Relaxed point defects in Ba2Sc2O5 (Ima2)

Each is one defect in a periodic cell, named by the atoms that it adds and removes. Nearby atoms may have rearranged, and its site needn't be the most stable one. Unless it was free, the lattice is the bulk crystal's, which may come from another functional.

One interstitial He atom (Ba16HeO40Sc16), relaxed in r2SCAN with the lattice free:
73
Lattice="8.1675 3.0287 -2.9659 0.0001 -12.1235 -0.0088 8.1674 9.0818 -14.8341" pbc="T T T"
Sc 12.249 2.582 -15.037
Sc 12.247 8.643 -15.031
Ba 9.948 -0.119 -14.882
Ba 14.551 -0.123 -14.873
Ba 9.942 5.937 -14.871
Ba 14.554 5.938 -14.867
O 10.405 3.284 -14.797
O 14.092 3.286 -14.793
O 14.089 9.346 -14.784
O 10.405 9.35 -14.785
O 12.247 0.912 -13.969
O 12.246 6.965 -13.976
O 8.043 -1.536 -13.386
O 8.29 1.457 -13.383
O 8.045 4.526 -13.38
O 8.286 7.52 -13.38
Sc 12.248 0.37 -12.068
Sc 12.249 6.427 -12.074
Ba 9.945 -2.989 -11.911
Sc 8.169 -0.04 -11.887
Ba 9.947 3.073 -11.907
Sc 8.165 6.022 -11.885
O 10.405 -0.336 -11.821
O 10.407 5.724 -11.821
O 12.249 -4.027 -11.021
O 12.248 2.035 -10.993
O 8.283 -4.569 -10.423
O 8.037 -1.57 -10.419
O 8.292 1.493 -10.414
O 8.045 4.489 -10.414
Ba 6.386 -6.014 -8.945
O 5.921 -3.364 -8.855
Sc 8.18 -3.069 -8.93
O 10.396 -2.784 -8.9
Ba 9.942 -0.117 -8.942
Ba 6.384 0.041 -8.936
O 5.924 2.694 -8.859
Sc 8.166 2.993 -8.92
O 10.408 3.287 -8.85
Ba 9.946 5.942 -8.935
O 8.295 -4.597 -7.453
O 8.052 -1.534 -7.449
O 8.286 1.461 -7.448
O 8.047 4.526 -7.448
Sc 4.081 -6.513 -6.16
Sc 4.08 -0.452 -6.127
Sc 8.149 -6.097 -5.963
Ba 6.383 -3.142 -5.987
Sc 8.172 -0.03 -5.951
Ba 6.382 2.913 -5.971
O 5.934 -5.812 -5.935
O 5.919 0.26 -5.887
O 4.082 -8.168 -5.075
O 4.081 -2.125 -5.058
O 8.038 -7.626 -4.486
O 8.27 -4.561 -4.484
O 8.035 -1.567 -4.482
O 8.28 1.505 -4.478
He 4.079 -4.937 -4.127
Sc 4.08 -8.706 -3.171
Sc 4.079 -2.638 -3.15
Ba 1.756 -6.019 -2.986
Ba 6.403 -6.018 -2.991
Sc 8.147 -3.059 -2.981
Ba 1.774 0.057 -3.001
Ba 6.384 0.056 -3.002
Sc 8.165 2.999 -2.982
O 2.241 -9.413 -2.923
O 5.922 -9.413 -2.924
O 2.23 -3.339 -2.9
O 5.928 -3.339 -2.896
O 4.08 -7.035 -2.105
O 4.079 -0.962 -2.102
